Relaxed surfaces of CuP15 (P21/c)

Miller indices refer to the conventional cell with roughly a = 9.7 Å, b = 10.9 Å, c = 13.7 Å, beta = 103.0°. A slab's termination, or an adsorbate's site, needn't be the most stable one. Unless it was free, the lattice is the bulk crystal's, which may come from another functional.

A (010) slab (4 Cu and 60 P atoms), relaxed in r2SCAN:
64
Lattice="9.6933 0 0 3.0327 13.4677 0 0 0 26.9693" pbc="T T F"
P 6.935 12.158 7.021
P 3.668 12.249 7.413
P 10.209 12.242 7.472
P 6.964 9.899 7.551
P 3.662 10.033 7.872
P 10.202 10.026 7.951
P 5.45 13.012 8.399
P 8.406 13.021 8.409
P 11.8 12.951 8.841
P 5.434 9.713 9.106
P 8.426 9.771 9.189
P 11.81 9.788 9.447
Cu 8.716 1.377 10.043
P 5.751 11.658 10.141
P 8.073 11.732 10.204
P 11.76 11.647 10.561
P 1.04 1.954 10.892
P 4.626 1.897 11.186
P 6.949 1.904 11.305
Cu 4.06 11.815 11.729
P 0.875 3.747 12.109
P 4.322 3.79 12.332
P 7.295 3.781 12.444
P 0.982 0.517 12.525
P 7.288 7.95 12.616
P 7.256 0.422 12.936
P 4.281 0.497 12.918
P 10.578 7.849 13.021
P 4.038 7.962 12.999
P 7.271 10.226 12.999
P 10.56 10.075 13.306
P 4.051 10.212 13.409
P 2.535 3.478 13.561
P 9.043 3.341 13.663
P 9.062 1.115 13.948
P 2.522 1.228 13.97
P 5.754 3.492 13.971
P 8.772 7.155 14.034
P 5.797 7.231 14.051
P 5.772 1.216 14.353
P 2.498 7.251 14.444
P 8.811 10.515 14.525
P 5.838 10.523 14.637
P 2.391 10.481 14.861
Cu 2.544 5.082 15.241
P 8.465 8.638 15.665
P 6.142 8.631 15.783
P 2.557 8.688 16.077
P 10.243 4.913 16.408
P 4.235 4.924 16.828
P 6.556 4.998 16.765
Cu 10.233 8.111 16.926
P 10.294 3.054 17.522
P 6.91 3.038 17.78
P 3.918 2.98 17.863
P 10.284 6.217 18.128
P 3.934 6.279 18.57
P 6.89 6.288 18.561
P 8.686 3.292 19.018
P 2.146 3.299 19.098
P 5.448 3.165 19.418
P 8.692 5.508 19.498
P 2.151 5.515 19.557
P 5.419 5.425 19.948
